Relaxed structures: Cmcm CaPtO3(011) on Fm-3m ScN(100)

1 cell of CaPtO3(011) on 4 of ScN(100), with [100] along [011]; the film is strained by +3.6% and +1.4% in the plane and −1.7% along its normal. The learned potential PET-MAD placed the film on the substrate, for up to three pairs of terminations. DFT then relaxed up to 6 Å on each side of the interface, with the rest of the substrate held and the rest of the film rigid, and the same atoms of each slab alone.

The interface (16 Ca, 40 N, 48 O, 16 Pt and 40 Sc atoms), relaxed in r2SCAN+rVV10:
160
Lattice="3.1844 0 0 0 12.7375 0 0 0 57.6" pbc="T T F"
Sc 1.592 1.591 6.81
N 0 3.183 6.783
Sc 1.592 4.775 6.81
N 0 6.367 6.783
Sc 1.592 7.96 6.81
N 0 9.552 6.783
Sc 1.592 11.144 6.81
N 0 12.736 6.783
Sc 0.003 0 8.983
N 1.591 1.591 8.967
Sc 0.003 3.185 8.983
N 1.591 4.775 8.967
Sc 0.003 6.369 8.983
N 1.591 7.96 8.967
Sc 0.003 9.553 8.983
N 1.591 11.144 8.967
N 0 0 11.202
Sc 1.592 1.592 11.202
N 0 3.184 11.202
Sc 1.592 4.777 11.202
N 0 6.369 11.202
Sc 1.592 7.961 11.202
N 0 9.553 11.202
Sc 1.592 11.145 11.202
Sc 0 0 13.454
N 1.592 1.592 13.454
Sc 0 3.184 13.454
N 1.592 4.777 13.454
Sc 0 6.369 13.454
N 1.592 7.961 13.454
Sc 0 9.553 13.454
N 1.592 11.145 13.454
N 0 0 15.706
Sc 1.592 1.592 15.706
N 0 3.184 15.706
Sc 1.592 4.777 15.706
N 0 6.369 15.706
Sc 1.592 7.961 15.706
N 0 9.553 15.706
Sc 1.592 11.145 15.706
Sc 0 0 17.957
N 1.592 1.592 17.957
Sc 0 3.184 17.957
N 1.592 4.777 17.957
Sc 0 6.369 17.957
N 1.592 7.961 17.957
Sc 0 9.553 17.957
N 1.592 11.145 17.957
N 0 0 20.209
Sc 1.592 1.592 20.209
N 0 3.184 20.209
Sc 1.592 4.777 20.209
N 0 6.369 20.209
Sc 1.592 7.961 20.209
N 0 9.553 20.209
Sc 1.592 11.145 20.209
Sc 3.183 0.003 22.429
N 1.596 1.617 22.429
Sc 3.171 9.545 22.447
N 1.584 11.132 22.4
Sc 0.007 3.18 22.452
N 1.598 4.788 22.49
Sc 0.001 6.375 22.463
N 1.586 7.939 22.471
N 3.182 0.033 24.602
Sc 1.566 11.153 24.628
Sc 1.607 1.568 24.677
N 0.019 3.218 24.714
Sc 1.61 4.767 24.697
Sc 1.576 7.976 24.739
N 3.146 9.514 24.689
N 0.007 6.345 24.788
N 1.532 11.178 26.666
N 1.638 1.614 26.886
Sc 0.04 3.081 26.923
Sc 3.054 9.672 26.942
Sc 0.012 12.69 26.898
Sc 0.031 6.407 26.982
N 1.592 7.924 27.036
N 1.638 4.772 27.12
O 1.994 10.05 28.927
O 0.251 12.68 28.935
O 0.112 3.282 29.083
Pt 1.707 4.556 29.246
O 0.12 5.908 29.334
Ca 1.823 1.307 29.677
Ca 1.855 7.832 29.689
Pt 0.35 10.916 29.864
O 0.307 9.062 30.661
O 1.945 11.76 30.861
O 1.809 4.241 31.398
O 0.256 1.621 31.519
O 1.867 7.381 32.086
Pt 1.843 2.458 32.496
Ca 0.227 5.465 32.528
Pt 0.279 8.627 32.584
Ca 0.3 11.983 32.624
O 1.868 9.85 33.044
O 1.876 0.659 33.506
O 0.253 3.267 33.529
O 1.856 5.644 34.429
O 0.263 8.245 34.523
O 0.264 11.603 34.974
Pt 1.855 0.078 35.461
Ca 1.855 3.276 35.469
Pt 0.265 6.447 35.461
Ca 1.856 9.615 35.456
O 0.262 1.29 35.947
O 0.264 4.649 36.399
O 1.856 7.249 36.496
O 0.263 9.731 37.327
O 1.855 12.333 37.421
O 1.856 2.954 37.872
Ca 0.264 0.965 38.353
Pt 0.263 4.166 38.358
Ca 0.263 7.363 38.366
Pt 1.857 10.534 38.359
O 1.854 5.378 38.844
O 1.856 8.737 39.296
O 0.264 11.337 39.394
O 1.856 1.082 40.224
O 0.263 3.683 40.319
O 0.264 7.041 40.77
Pt 0.265 1.885 41.257
Ca 1.856 5.053 41.251
Pt 1.855 8.254 41.256
Ca 1.855 11.451 41.264
O 0.262 9.466 41.742
O 0.264 0.087 42.194
O 1.856 2.687 42.292
O 0.263 5.17 43.122
O 1.855 7.771 43.216
O 1.856 11.129 43.667
Ca 0.264 9.141 44.148
Ca 0.263 2.801 44.162
Pt 1.857 5.973 44.154
Pt 0.263 12.342 44.154
O 1.854 0.816 44.64
O 1.856 4.175 45.092
O 0.264 6.775 45.189
O 1.856 9.234 46.053
O 0.26 11.844 46.115
O 0.262 2.541 46.567
Pt 1.854 3.751 47.033
Ca 1.855 6.88 47.032
Ca 1.853 0.497 47.071
Pt 0.265 10.067 47.073
O 0.262 4.992 47.5
O 0.263 8.248 48.003
O 1.857 10.887 48.076
O 0.263 0.681 48.874
O 1.849 3.315 48.983
O 1.849 6.58 49.676
Ca 0.257 4.592 49.811
Pt 1.855 1.488 49.937
Pt 0.256 7.922 49.971
Ca 0.26 11.256 50.034
O 1.85 9.078 50.456
O 0.263 2.323 50.866
O 1.853 12.517 50.865

The strained slab of Cmcm CaPtO3(011) alone (16 Ca, 48 O and 16 Pt atoms), relaxed in r2SCAN+rVV10:
80
Lattice="3.1844 0 0 0 12.7375 0 0 0 35.84" pbc="T T F"
O 1.834 10.162 6.879
O 0.242 12.695 6.887
O 0.241 3.411 7.245
Ca 1.834 1.214 7.673
Pt 1.833 4.541 7.77
Pt 0.242 10.977 7.804
Ca 1.834 7.842 7.909
O 0.241 5.872 8.09
O 0.242 9.119 8.736
O 1.834 11.779 8.862
O 0.242 1.601 9.64
O 1.835 4.19 9.78
O 1.834 7.452 10.227
Ca 0.242 11.937 10.65
Pt 1.834 2.376 10.673
Ca 0.242 5.564 10.677
Pt 0.242 8.69 10.69
O 1.834 9.911 11.15
O 1.834 0.585 11.614
O 0.242 3.181 11.712
O 1.835 5.659 12.542
O 0.242 8.261 12.637
O 0.243 11.619 13.088
Pt 1.834 0.094 13.574
Ca 1.834 3.291 13.582
Pt 0.244 6.462 13.575
Ca 1.835 9.63 13.569
O 0.241 1.306 14.06
O 0.243 4.665 14.512
O 1.835 7.264 14.61
O 0.242 9.747 15.44
O 1.834 12.348 15.534
O 1.835 2.969 15.985
Ca 0.243 0.98 16.466
Pt 0.242 4.181 16.472
Ca 0.242 7.379 16.48
Pt 1.836 10.55 16.472
O 1.833 5.394 16.958
O 1.835 8.752 17.41
O 0.243 11.352 17.507
O 1.835 1.097 18.337
O 0.242 3.699 18.432
O 0.243 7.057 18.883
Pt 0.244 1.9 19.37
Ca 1.835 5.068 19.364
Pt 1.834 8.269 19.369
Ca 1.834 11.467 19.377
O 0.241 9.482 19.855
O 0.243 0.103 20.307
O 1.835 2.703 20.405
O 0.242 5.185 21.235
O 1.834 7.787 21.33
O 1.835 11.145 21.78
Ca 0.242 2.817 22.275
Pt 1.836 5.988 22.267
Ca 0.243 9.156 22.262
Pt 0.242 12.357 22.267
O 1.833 0.832 22.753
O 1.835 4.191 23.205
O 0.243 6.79 23.303
O 1.835 9.25 24.166
O 0.239 11.86 24.228
O 0.241 2.556 24.681
Pt 1.833 3.766 25.146
Ca 1.834 6.895 25.145
Ca 1.833 0.512 25.185
Pt 0.244 10.083 25.187
O 0.241 5.008 25.613
O 0.242 8.264 26.116
O 1.836 10.902 26.19
O 0.242 0.697 26.988
O 1.828 3.33 27.097
O 1.828 6.595 27.789
Ca 0.236 4.607 27.924
Pt 1.834 1.504 28.05
Pt 0.235 7.937 28.084
Ca 0.239 11.271 28.147
O 1.829 9.094 28.57
O 0.242 2.339 28.979
O 1.832 12.532 28.978
